Relaxed surfaces of In25Se24 (C2/m)

Miller indices refer to the conventional cell with roughly a = 14.0 Å, b = 24.3 Å, c = 9.9 Å, beta = 118.2°. A slab's termination, or an adsorbate's site, needn't be the most stable one. Unless it was free, the lattice is the bulk crystal's, which may come from another functional.

A (001) slab (100 In and 96 Se atoms), relaxed in r2SCAN+rVV10:
196
Lattice="14.0502 0 0 -0.0157 24.3448 0 0 0 31.6493" pbc="T T F"
In 1.171 22.309 6.821
Se 5.918 2.029 8.838
Se 12.889 2.011 8.826
Se 2.371 4.061 8.821
Se 9.361 4.074 8.826
Se 12.871 6.102 8.825
Se 2.316 8.059 8.83
Se 9.342 8.152 8.831
Se 5.843 10.101 8.814
Se 2.325 12.128 8.809
Se 9.402 12.157 8.81
Se 5.857 14.185 8.793
Se 12.938 14.19 8.83
Se 2.323 16.232 8.811
Se 9.405 16.221 8.815
Se 5.842 18.265 8.814
Se 9.322 20.227 8.838
Se 9.329 24.318 8.827
Se 5.859 6.078 8.902
Se 12.881 10.13 8.893
Se 12.884 18.262 8.913
Se 2.29 20.357 8.903
Se 5.829 22.308 8.922
Se 12.896 22.287 8.882
Se 2.34 24.31 8.892
In 10.518 2.025 10.03
In 0.014 4.074 10.028
In 3.495 10.096 10.044
In 7.038 12.141 9.998
In 3.499 14.174 10.004
In 10.582 14.184 10.042
In 7.041 16.22 10.007
In 7.034 0.008 10.145
In 14.038 0.02 10.12
In 3.585 2.077 10.077
In 7.049 4.058 10.136
In 3.509 6.082 10.131
In 10.522 6.12 10.053
In 0.001 8.097 10.127
In 7.028 8.12 10.128
In 10.532 10.141 10.124
In 0.015 12.159 10.121
In 0.014 16.206 10.129
In 3.515 18.227 10.071
In 10.519 18.237 10.134
In 7.006 20.253 10.139
In 10.454 22.272 10.076
In 14.015 20.254 10.227
In 3.535 22.32 10.232
In 10.479 2.024 12.809
In 0.036 4.109 12.807
In 10.482 6.189 12.839
In 3.454 10.023 12.83
In 7.062 12.1 12.775
In 3.452 14.182 12.783
In 10.661 14.181 12.828
In 7.054 16.263 12.786
In 3.628 2.023 12.879
In 7.051 4.061 12.936
In 3.508 6.064 12.931
In 7.016 8.124 12.927
In 14.04 8.093 12.926
In 10.533 10.153 12.924
In 0.022 12.15 12.92
In 0.018 16.211 12.93
In 10.524 18.223 12.934
In 3.449 18.338 12.87
In 7.006 20.256 12.941
In 10.471 22.206 12.879
In 0.013 24.291 12.889
In 7.035 24.341 12.946
In 14.024 20.286 13.019
In 3.501 22.326 13.023
Se 1.214 2.04 14.042
Se 11.689 4.094 14
Se 4.667 12.117 13.981
Se 8.243 14.182 13.983
Se 4.67 16.23 14.005
Se 11.659 24.308 14.042
Se 4.717 0.014 14.216
Se 8.228 2.029 14.19
Se 4.71 4.058 14.186
Se 1.16 6.06 14.184
Se 8.2 6.105 14.178
Se 4.672 8.098 14.175
Se 11.697 8.122 14.175
Se 1.176 10.114 14.172
Se 8.184 10.162 14.176
Se 11.73 12.168 14.171
Se 1.203 14.181 14.171
Se 11.721 16.202 14.169
Se 1.161 18.244 14.205
Se 8.174 18.212 14.178
Se 4.67 20.273 14.207
Se 11.665 20.255 14.213
Se 1.144 22.331 14.244
Se 8.166 22.288 14.19
In 12.864 2.054 15.849
In 5.871 14.155 15.801
Se 14.018 16.196 17.433
Se 3.525 18.223 17.405
Se -0.001 20.281 17.442
Se 7.054 20.3 17.436
Se 3.507 22.31 17.444
Se 7.014 0.008 17.481
Se 3.481 2.029 17.479
Se 7.005 4.042 17.478
Se 10.551 6.048 17.473
Se 3.508 6.096 17.478
Se 0.012 8.112 17.474
Se 7.038 8.088 17.474
Se 10.534 10.105 17.472
Se 3.524 10.15 17.465
Se 14.025 12.152 17.463
Se 10.506 14.181 17.459
Se 10.553 18.266 17.46
Se 10.545 22.343 17.472
Se 7.046 12.116 17.649
Se 3.47 14.17 17.607
Se 7.06 16.247 17.607
Se -0.001 24.324 17.644
Se 10.492 2.028 17.666
Se 0.017 4.093 17.668
In 1.168 18.228 18.626
In 4.695 20.268 18.631
In 4.667 -0.001 18.72
In 4.663 4.059 18.729
In 8.202 6.057 18.726
In 4.695 8.117 18.723
In 11.719 8.085 18.722
In 1.176 10.146 18.718
In 11.684 12.149 18.713
In 11.684 16.214 18.703
In 11.713 20.299 18.709
In 8.195 22.331 18.715
In 8.074 2.029 18.821
In 1.23 6.187 18.819
In 8.253 10.021 18.81
In 4.649 12.101 18.843
In 1.057 14.186 18.77
In 8.256 14.186 18.84
In 4.656 16.263 18.76
In 8.249 18.348 18.771
In 1.22 22.216 18.779
In 1.232 2.028 18.866
In 11.673 4.11 18.874
In 11.665 24.292 18.864
In 1.134 18.235 21.417
In 4.705 20.301 21.422
In 4.67 0.004 21.52
In 4.67 4.05 21.528
In 8.203 6.069 21.525
In 4.683 8.113 21.522
In 11.707 8.09 21.521
In 1.176 10.127 21.518
In 11.686 12.152 21.513
In 4.697 16.19 21.529
In 11.701 16.202 21.505
In 11.714 20.302 21.51
In 8.2 22.318 21.516
In 1.185 2.036 21.645
In 8.153 2.026 21.607
In 1.19 6.113 21.605
In 8.213 10.09 21.596
In 4.671 12.135 21.622
In 1.1 14.132 21.572
In 8.217 14.185 21.62
In 8.265 18.282 21.574
In 1.154 22.328 21.578
In 11.679 24.335 21.643
In 11.696 4.068 21.651
Se 12.876 10.132 22.748
Se 12.89 18.246 22.727
Se 2.379 20.197 22.746
Se 5.835 22.292 22.736
Se 5.797 2.02 22.819
Se 2.359 4.081 22.84
Se 9.333 4.053 22.839
Se 5.854 6.079 22.757
Se 12.892 6.109 22.836
Se 9.393 8.058 22.818
Se 2.368 8.15 22.82
Se 5.864 10.108 22.825
Se 2.314 12.149 22.829
Se 9.374 12.136 22.823
Se 5.846 14.199 22.823
Se 12.817 14.18 22.812
Se 2.329 16.245 22.757
Se 9.39 16.236 22.822
Se 5.823 18.268 22.767
Se 9.397 20.327 22.811
Se 12.877 22.289 22.835
Se 2.346 24.323 22.838
Se 9.314 24.334 22.834
Se 12.878 2.024 22.857
In 3.498 18.246 24.829

A (26-1) slab (100 In and 96 Se atoms), relaxed in r2SCAN+rVV10 with the first 50 atoms held:
196
Lattice="17.9445 0 0 -5.5612 23.7011 0 0 0 28.1602" pbc="T T F"
In 1.706 14.973 12.34
Se 6.683 1.507 13.247
Se 13.955 9.458 13.204
Se 15.655 1.559 13.334
Se 5.742 5.452 13.255
Se 14.772 5.527 13.291
Se 4.814 9.452 13.285
Se 4.081 13.431 13.262
Se 12.844 13.363 13.303
Se 11.932 17.347 13.277
Se 3.129 17.422 13.309
Se 2.035 21.301 13.335
Se 11.065 21.305 13.251
In 10.326 4.374 13.794
In 8.435 12.45 13.849
In 2.285 0.526 13.899
In 11.258 0.521 13.89
In 1.356 4.492 13.909
In 9.268 8.388 13.853
In 0.533 8.458 13.85
In -0.508 12.333 13.919
In -1.558 16.344 13.945
In 7.652 16.379 13.885
In -2.351 20.27 13.871
In 6.619 20.315 14.03
In 7.619 3.811 14.13
In 15.795 7.783 14.215
In 14.745 11.794 14.241
In 16.588 3.857 14.289
In 6.585 7.748 14.275
In 5.802 11.676 14.312
In 4.969 15.738 14.307
In 13.704 15.669 14.31
In 12.881 19.635 14.251
In 2.98 23.606 14.27
In 11.952 23.601 14.262
In 3.911 19.753 14.366
Se 12.202 2.826 14.826
Se -1.418 22.568 14.826
Se 3.172 2.822 14.909
Se 11.108 6.705 14.851
Se 2.305 6.779 14.884
Se 10.156 10.695 14.898
Se 1.393 10.764 14.857
Se 9.424 14.675 14.875
Se -0.535 18.599 14.869
Se 8.495 18.674 14.906
Se 7.554 22.62 14.913
Se 0.282 14.668 14.956
In 12.532 9.154 15.82
In 14.835 11.757 7.06
In 12.943 19.754 7.104
In 16.74 3.815 7.156
In 6.916 7.848 7.152
In 5.208 16.087 7.201
In 4.463 19.766 7.159
In 3.345 23.409 7.171
Se -0.509 10.348 7.797
Se 10.492 2.234 7.894
Se 0.556 6.186 7.902
Se 9.5 6.497 7.947
Se -1.375 14.108 7.913
Se 7.724 14.461 7.894
Se -2.401 18.356 7.862
Se -3.153 22.033 7.913
Se 1.432 2.566 7.963
Se 8.69 10.2 7.956
Se 6.994 18.248 7.983
In 8.401 20.761 7.995
Se 5.914 22.194 8.017
In -1.222 7.949 8.103
In 0.728 0.172 8.228
In 8.825 4.078 8.222
In 7.022 12.067 8.218
In -3.056 15.96 8.223
Se 14.494 7.419 9.321
Se 6.592 3.588 9.441
Se 4.792 11.543 9.439
Se 12.658 15.425 9.438
Se 10.881 23.362 9.447
Se 13.093 11.319 9.52
Se 2.555 19.312 9.549
Se 15.066 3.465 9.629
Se 5.215 7.475 9.605
Se 11.273 19.316 9.584
Se 1.516 23.192 9.578
Se 3.352 15.393 9.701
In -0.483 10.215 10.487
In -2.421 18.406 10.543
In 10.489 2.229 10.575
In 0.549 6.249 10.584
In 9.488 6.453 10.625
In 8.646 10.221 10.625
In -1.484 14.029 10.574
In 7.734 14.481 10.566
In 6.769 18.262 10.561
In -3.135 22.071 10.602
In 5.714 22.133 10.609
In 1.41 2.515 10.65
In 14.765 9.737 10.696
In 5.083 13.846 10.848
In 4.095 17.685 10.825
In 7.817 1.589 10.874
In 16.678 1.922 10.945
In 15.819 5.6 10.875
In 6.803 5.867 10.887
In 5.972 9.579 10.915
In 13.8 13.423 10.856
In 12.875 17.734 10.869
In 12.135 21.412 10.867
In 3.043 21.501 10.875
Se 11.329 4.675 11.345
Se 3.264 0.763 11.415
Se 1.464 8.64 11.352
Se 0.498 12.483 11.413
Se 9.489 12.638 11.411
Se -0.703 16.482 11.387
Se 12.395 0.704 11.482
Se 2.501 4.75 11.493
Se 10.571 8.688 11.527
Se 8.744 16.688 11.488
Se -1.19 20.521 11.456
Se 7.659 20.553 11.552
Se 6.578 3.574 16.608
Se 3.666 15.439 16.633
Se 15.427 3.606 16.704
Se 5.493 7.438 16.672
Se 4.748 11.489 16.749
Se 13.739 11.644 16.747
Se 11.736 19.377 16.667
Se 1.842 23.422 16.678
Se 10.973 23.364 16.745
Se 14.94 7.644 16.773
Se 12.773 15.487 16.809
Se 2.908 19.452 16.815
In 8.265 14.548 17.245
In -2.441 22.205 17.215
In 11.194 2.625 17.285
In 2.102 2.715 17.293
In 1.362 6.393 17.291
In 10.142 6.442 17.335
In 9.154 10.28 17.312
In 0.437 10.704 17.304
In 7.434 18.259 17.273
In -1.582 18.527 17.285
In 6.42 22.538 17.286
In 5.591 13.905 17.535
In -0.528 14.39 17.464
In 4.749 17.674 17.535
In 12.827 21.612 17.51
In 8.523 1.993 17.551
In 17.373 2.056 17.558
In -1.287 5.721 17.617
In 7.468 5.865 17.599
In 6.503 9.646 17.594
In -2.224 10.098 17.586
In 13.688 17.878 17.576
In 3.748 21.897 17.586
In -3.224 13.911 17.673
Se 10.885 8.733 18.459
Se -0.829 20.662 18.531
Se 12.721 0.935 18.582
Se 2.964 4.811 18.577
Se 11.682 4.815 18.611
Se 1.144 12.807 18.641
Se 9.022 16.652 18.555
Se 3.356 0.765 18.713
Se 1.579 8.702 18.722
Se 9.445 12.584 18.721
Se 7.645 20.538 18.72
Se -0.257 16.708 18.839
In 1.125 0.254 19.932
In -0.652 8.166 19.938
In 7.215 12.059 19.942
In 5.412 20.049 19.938
Se 8.323 1.932 20.143
In -2.486 16.178 20.057
Se 17.39 2.094 20.247
In 5.836 3.366 20.166
Se 7.243 5.879 20.178
Se -2.332 10.019 20.247
Se 5.547 13.926 20.205
Se 4.737 17.63 20.214
Se 12.806 21.561 20.197
Se -1.307 5.771 20.299
Se 6.513 9.666 20.266
Se 13.681 17.941 20.258
Se 3.745 21.893 20.266
Se -3.199 13.779 20.363
In 10.892 0.718 20.989
In 9.775 4.361 21.001
In 9.029 8.04 20.959
In 7.321 16.279 21.008
In -2.503 20.312 21.004
In 1.294 4.373 21.057
In -0.598 12.37 21.1

A (001) slab (50 In and 48 Se atoms), relaxed in r2SCAN+rVV10 with the first 37 atoms held:
98
Lattice="14.0502 0 0 -7.0173 12.1724 0 0 0 30.0544" pbc="T T F"
In 7.068 8.073 12.77
In 3.464 10.155 12.77
In 0.026 0.045 12.878
In 7.034 0.006 12.903
In 10.441 2.133 12.89
In 7.009 4.069 12.903
In 3.473 6.01 12.886
In -3.508 6.097 12.903
In 0.025 8.105 12.903
In -3.367 10.111 12.89
In 3.524 2.006 13.015
In -0.022 4.055 13.015
Se 11.662 0.041 14.029
Se 4.686 8.111 14.007
Se -5.789 10.123 14.029
Se 8.187 6.11 14.142
Se 1.204 10.144 14.142
Se 1.159 2.006 14.23
Se 8.148 2.045 14.194
Se 4.687 4.07 14.204
Se 11.663 4.068 14.209
Se 1.185 6.093 14.204
Se -2.298 8.08 14.194
Se -2.301 12.136 14.209
In 5.867 10.154 15.825
Se 3.516 2.042 17.445
Se 0.013 4.065 17.445
Se 7.087 4.067 17.44
Se 3.541 6.129 17.42
Se -0.016 8.171 17.44
Se 6.998 0.055 17.455
Se 10.564 2.025 17.508
Se -3.447 6.09 17.455
Se -3.521 10.163 17.508
Se 0.014 0.024 17.642
Se 7.089 8.094 17.62
Se 3.472 10.184 17.62
In 1.178 2.039 6.831
Se 9.342 0.038 8.797
Se 9.333 4.102 8.81
Se 5.848 6.075 8.798
Se -4.633 8.112 8.797
Se 2.343 8.1 8.798
Se -1.107 10.135 8.81
Se 5.874 10.167 8.781
Se 2.353 0.028 8.886
Se 5.83 2.031 8.875
Se -1.151 2.052 8.886
Se 2.303 3.985 8.911
Se -1.152 6.065 8.875
In 7.051 8.112 9.99
In 3.507 10.16 9.99
In 10.455 2.071 10.082
In 7.013 4.074 10.102
In 3.532 6.112 10.083
In 10.538 6.085 10.102
In 0.027 8.11 10.102
In -3.427 10.092 10.082
In 7.016 12.143 10.109
In 0.009 12.169 10.102
In 3.556 2.016 10.223
In -0.03 4.087 10.223
In 4.674 0.034 18.735
In 8.206 2.041 18.735
In -2.305 4.066 18.735
In 4.72 4.084 18.662
In 1.181 6.129 18.662
In -2.331 8.129 18.735
In 1.232 2.132 18.782
In 8.305 6.001 18.776
In 4.67 8.083 18.804
In 1.051 10.193 18.776
In 11.682 0.059 18.867
In -5.783 10.15 18.867
In 4.685 0.025 21.529
In 8.211 2.047 21.529
In -2.318 4.071 21.529
In 4.704 4.085 21.466
In 1.19 6.116 21.466
In -2.327 8.136 21.529
In 11.712 0.028 21.641
In 1.2 2.077 21.57
In 8.243 6.076 21.565
In 4.695 8.125 21.585
In -5.825 10.161 21.641
In 1.147 10.176 21.565
Se 5.857 2.066 22.747
Se -1.136 6.106 22.747
Se 2.363 0.048 22.819
Se 9.343 0.021 22.819
Se -1.139 2.071 22.819
Se 9.406 4.043 22.804
Se 2.385 4.128 22.756
Se 5.883 6.079 22.769
Se -4.648 8.105 22.819
Se 2.329 8.133 22.769
Se 5.863 10.148 22.841
Se -1.195 10.168 22.804

A (40-1) slab (100 In and 96 Se atoms), relaxed in r2SCAN+rVV10 with the first 50 atoms held:
196
Lattice="21.2811 0 0 7.3719 19.9635 0 0 0 28.0847" pbc="T T F"
In 26.399 18.393 12.3
Se 8.71 1.154 13.243
Se 19.42 1.249 13.226
Se 6.512 4.537 13.207
Se 16.971 4.473 13.225
Se 4.1 7.771 13.243
Se 14.673 7.758 13.248
Se 23.018 11.038 13.223
Se 12.36 11.077 13.248
Se 10.075 14.371 13.225
Se 20.655 14.391 13.215
Se 7.899 17.785 13.226
Se 18.328 17.769 13.223
In 2.635 1.836 13.809
In 13.303 1.849 13.848
In 21.529 5.283 13.819
In 6.343 11.838 13.848
In 12.414 18.367 13.819
In 11.087 5.229 13.857
In 19.292 8.526 13.856
In 8.746 8.589 13.857
In 16.983 11.833 13.947
In 25.233 15.044 13.893
In 14.681 15.144 13.856
In 22.854 18.46 13.893
In 14.704 10.245 14.138
In 11.013 0.265 14.237
In 8.833 3.618 14.192
In 17.006 6.933 14.228
In 6.454 7.033 14.192
In 4.063 10.239 14.237
In 22.941 13.488 14.228
In 12.395 13.551 14.228
In 20.6 16.849 14.228
In 0.399 0.278 14.276
In 19.274 3.711 14.266
In 10.158 16.795 14.266
Se 15.606 0.96 14.842
Se 19.327 11 14.837
Se 6.306 14.307 14.842
Se 17.014 14.32 14.837
Se 4.895 0.865 14.859
Se 2.507 4.293 14.859
Se 13.359 4.308 14.862
Se 11.032 7.686 14.87
Se 21.613 7.707 14.86
Se 8.669 11.039 14.862
Se 25.175 17.54 14.878
Se 14.716 17.605 14.86
In 5.288 3.685 15.784
In 23.243 13.956 6.916
In 21.143 16.969 6.916
In 0.719 0.501 7.133
In 8.861 3.945 7.057
In 6.77 6.946 7.057
In 15.621 10.884 7.085
In 17.258 7.654 7.389
In 13.159 13.538 7.389
Se 26.041 13.299 7.804
Se 23.875 16.634 7.773
Se 21.497 19.822 7.804
Se 3.635 0.15 7.905
Se 1.4 3.358 7.905
Se 11.741 3.433 7.852
Se 9.518 6.631 7.865
Se 20.111 6.877 7.914
Se 7.288 9.825 7.852
Se 13.418 16.483 7.914
In 11.858 0.939 8.101
Se 18.465 10.481 8.083
In 4.988 10.799 8.101
Se 16.228 13.691 8.083
In 20.394 4.394 8.201
In 11.186 17.609 8.201
In 18.726 13.047 8.915
Se 24.391 9.494 9.344
Se 17.355 19.592 9.344
Se 18.558 3.028 9.408
Se 13.785 9.605 9.352
Se 21.583 12.755 9.434
Se 19.442 15.828 9.434
Se 9.269 16.36 9.408
Se 7.371 2.715 9.518
Se 5.1 5.975 9.518
Se 15.854 6.103 9.491
Se 11.217 12.758 9.491
Se 27.911 19.446 9.624
In 23.715 16.523 10.299
In 9.519 6.633 10.418
In 11.709 3.42 10.524
In 7.265 9.799 10.524
In 25.938 13.221 10.455
In 21.388 19.752 10.455
In 3.655 0.168 10.575
In 1.424 3.371 10.575
In 20.111 6.803 10.611
In 17.858 9.884 10.562
In 15.458 13.328 10.562
In 13.348 16.509 10.611
In 7.259 5.058 10.652
In 9.433 1.891 10.808
In 5.042 8.194 10.808
In 15.538 8.358 10.799
In 13.223 11.681 10.799
In 23.644 11.675 10.754
In 21.519 14.993 10.817
In 19.142 18.136 10.754
In 20.47 1.786 10.859
In 17.857 5.231 10.871
In 11.093 14.94 10.871
In 8.766 18.584 10.859
Se 14.029 2.318 11.323
Se 7.034 12.357 11.323
Se 11.911 5.867 11.413
Se 22.496 5.881 11.405
Se 9.63 9.141 11.413
Se 26.045 15.67 11.382
Se 23.722 19.005 11.382
Se 13.309 19.066 11.405
Se 3.758 2.618 11.516
Se 20.275 9.244 11.496
Se 17.819 12.415 11.491
Se 15.695 15.817 11.496
Se 15.992 6.26 16.588
Se 13.868 9.662 16.594
Se 11.413 12.833 16.588
Se 27.929 19.459 16.569
Se 18.378 3.012 16.679
Se 7.965 3.073 16.702
Se 5.642 6.408 16.702
Se 22.057 12.936 16.671
Se 9.192 16.197 16.679
Se 19.776 16.21 16.671
Se 24.653 9.72 16.762
Se 17.658 19.76 16.762
In 3.845 0.328 17.225
In 1.64 3.494 17.225
In 20.594 7.138 17.214
In 13.83 16.847 17.214
In 14.882 0.223 17.277
In 12.545 3.942 17.331
In 10.169 7.085 17.268
In 8.043 10.403 17.331
In 18.464 10.397 17.286
In 16.149 13.719 17.286
In 5.364 13.884 17.277
In 24.428 17.02 17.432
In 20.66 1.946 17.51
In 18.339 5.568 17.474
In 16.229 8.749 17.522
In 13.829 12.194 17.522
In 11.577 15.275 17.474
In 8.982 18.707 17.51
In 10.299 2.326 17.63
In 5.749 8.856 17.63
In 24.422 12.278 17.561
In 19.978 18.657 17.561
In 22.168 15.445 17.666
In 7.972 5.555 17.786
Se 3.776 2.631 18.461
Se 20.471 9.319 18.594
Se 15.834 15.975 18.594
Se 26.587 16.103 18.567
Se 24.316 19.362 18.567
Se 14.332 2.485 18.74
Se 22.418 5.718 18.676
Se 12.245 6.249 18.65
Se 10.104 9.322 18.65
Se 17.902 12.473 18.733
Se 7.296 12.584 18.74
Se 13.129 19.05 18.676
In 12.961 9.03 19.169
In 20.501 4.468 19.884
In 11.293 17.684 19.884
In 12.457 1.175 19.983
Se 15.459 8.386 20.002
In 5.418 11.279 19.983
Se 13.222 11.597 20.002
Se 20.68 1.964 20.179
Se 18.269 5.595 20.171
Se 24.399 12.252 20.233
Se 11.577 15.2 20.171
Se 22.169 15.446 20.22
Se 19.946 18.644 20.233
Se 9.006 18.72 20.179
Se 10.191 2.255 20.281
Se 7.812 5.443 20.312
Se 5.646 8.778 20.281
In 18.529 8.54 20.695
In 14.429 14.423 20.695
In 2.315 1.613 20.952
In 16.066 11.194 21
In 24.917 15.131 21.028
In 22.826 18.133 21.028
In 10.544 5.108 21.169
In 8.445 8.122 21.169

A (20-1) slab (100 In and 96 Se atoms), relaxed in r2SCAN+rVV10 with the first 74 atoms held:
196
Lattice="15.1163 0 0 8.9308 28.8835 0 0 0 27.9004" pbc="T T F"
Se 9.898 0.165 12.09
Se 13.189 2.613 12.075
Se 16.5 5.034 12.09
Se 4.663 7.381 12.136
Se 11.153 12.167 12.136
Se 14.363 14.607 12.09
Se 17.655 17.055 12.075
Se 20.966 19.476 12.09
Se 9.128 21.822 12.136
Se 15.619 26.609 12.136
Se 7.988 9.666 12.154
Se 12.453 24.107 12.154
Se 4.052 11.483 12.346
Se 7.414 13.962 12.346
Se 8.518 25.925 12.346
Se 11.88 28.404 12.346
Se 6.295 1.798 12.412
Se 9.531 4.165 12.393
Se 12.787 6.566 12.393
Se 16.004 8.959 12.412
Se 10.761 16.24 12.412
Se 13.997 18.607 12.393
Se 17.252 21.008 12.393
Se 20.469 23.4 12.412
In 12.051 0.706 13.536
In 15.347 3.137 13.536
In 16.517 15.147 13.536
In 19.813 17.578 13.536
In 3.543 5.452 13.589
In 6.84 7.715 13.598
In 10.19 10.186 13.598
In 13.326 12.668 13.589
In 8.008 19.894 13.589
In 11.305 22.157 13.598
In 14.655 24.628 13.598
In 17.791 27.109 13.589
In 6.578 11.577 13.95
In 11.043 26.019 13.95
In 1.851 0.997 14.303
In 5.148 3.26 14.312
In 14.946 10.487 14.312
In 18.082 12.968 14.303
In 6.316 15.439 14.303
In 9.613 17.702 14.312
In 19.412 24.929 14.312
In 22.548 27.41 14.303
In 8.459 5.576 14.364
In 11.756 8.007 14.364
In 12.925 20.018 14.364
In 16.221 22.449 14.364
Se 11.02 2.146 15.507
Se 14.276 4.548 15.507
Se 2.395 6.914 15.488
Se 12.268 14.196 15.488
Se 15.485 16.588 15.507
Se 18.741 18.989 15.507
Se 6.861 21.356 15.488
Se 16.734 28.638 15.488
Se 5.742 9.192 15.554
Se 9.104 11.672 15.554
Se 10.207 23.634 15.554
Se 13.569 26.113 15.554
Se 5.168 13.489 15.746
Se 9.634 27.931 15.746
Se 4.028 1.332 15.764
Se 7.307 3.679 15.81
Se 10.618 6.1 15.826
Se 13.909 8.548 15.81
Se 17.119 10.987 15.764
Se 8.493 15.774 15.764
Se 11.772 18.12 15.81
Se 15.083 20.541 15.826
Se 18.374 22.99 15.81
Se 21.585 25.429 15.764
In 1.982 0.654 7.035
In 18.337 12.714 7.033
In 9.781 17.605 7.014
In 8.809 5.517 7.054
In 11.771 7.723 7.083
In 16.548 22.245 7.085
In 19.463 24.456 7.071
In 5.472 2.83 8.273
In 15.255 9.977 8.3
In 13.338 19.546 8.334
In 23.059 26.693 8.341
In 6.766 14.796 8.356
Se 3.979 4.93 8.524
Se 13.723 12.056 8.524
Se 5.227 16.877 8.549
Se 11.782 21.624 8.518
Se 4.596 0.488 8.566
Se 15.593 2.806 8.601
Se 7.984 2.994 8.603
Se 7.063 7.543 8.557
Se 14.356 7.639 8.59
Se 10.313 9.934 8.567
Se 17.754 10.178 8.588
Se 5.808 12.478 8.619
Se 16.769 14.791 8.587
Se 9.261 15.043 8.576
Se 12.308 17.257 8.626
Se 8.233 19.695 8.583
Se 15.824 19.71 8.638
Se 18.98 22.082 8.633
Se 14.782 24.417 8.568
Se 22.123 24.381 8.614
Se 17.947 26.81 8.567
Se 10.446 27.002 8.633
Se 21.545 28.826 8.559
Se 11.327 5.217 8.692
In 10.872 2.648 9.648
In 9.015 8.292 10.101
In 13.647 22.772 10.148
In 14.396 1.171 10.207
In 2.382 3.497 10.214
In 5.836 6.009 10.211
In 12.148 10.633 10.24
In 15.535 13.2 10.215
In 18.649 15.532 10.201
In 7.024 18.09 10.204
In 10.138 20.298 10.227
In 16.707 25.156 10.172
In 19.794 27.449 10.204
In 18.26 23.009 10.897
In 4.064 1.473 11.001
In 10.571 6.217 10.978
In 13.757 8.565 11.046
In 16.964 11.001 11.014
In 5.122 13.465 11.001
In 8.6 15.986 10.989
In 15.091 20.627 11.042
In 21.354 25.337 10.973
In 9.685 27.919 11.001
In 7.295 3.857 11.075
In 11.741 18.236 11.055
In 16.512 4.856 16.825
In 20.997 19.36 16.846
In 10.05 0.148 16.854
In 13.236 2.495 16.922
In 4.626 7.24 16.899
In 7.937 9.677 16.9
In 11.383 12.26 16.928
In 17.646 16.969 16.858
In 9.021 21.61 16.912
In 12.499 24.131 16.899
In 15.774 26.595 16.886
In 14.478 14.587 17.003
In 2.855 2.704 17.689
In 6.308 5.216 17.686
In 9.411 7.542 17.694
In 12.944 10.147 17.697
In 16.031 12.44 17.728
In 7.483 17.299 17.673
In 10.598 19.507 17.696
In 14.089 22.064 17.699
In 17.203 24.396 17.685
In 20.59 26.963 17.66
In 14.792 0.421 17.799
In 19.091 14.824 17.753
In 12.935 6.065 18.252
Se 12.48 3.495 19.209
Se 9.451 1.073 19.311
Se 1.628 1.17 19.344
Se 15.823 5.719 19.297
Se 8.214 5.907 19.3
Se 4.094 8.224 19.334
Se 11.193 8.771 19.341
Se 7.175 10.594 19.267
Se 14.791 10.786 19.334
Se 10.615 13.215 19.286
Se 17.955 13.179 19.332
Se 13.758 15.514 19.267
Se 9.389 17.902 19.318
Se 16.913 17.886 19.263
Se 20.43 20.339 19.274
Se 8.361 22.553 19.324
Se 15.969 22.806 19.314
Se 11.813 25.118 19.281
Se 14.984 27.419 19.312
Se 22.425 27.662 19.333
Se 4.712 3.783 19.376
Se 5.839 15.972 19.382
Se 12.394 20.719 19.352
Se 19.014 25.54 19.376
In 10.855 22.8 19.544
In 3.219 5.883 19.627
In 9.679 10.903 19.559
In 19.4 18.05 19.566
In 17.483 27.619 19.6
In 12.036 0.99 20.817
In 14.998 3.195 20.847
In 13.274 13.14 20.829
In 16.19 15.351 20.816
In 6.708 8.059 20.865
In 7.84 19.991 20.886
In 14.401 24.882 20.867
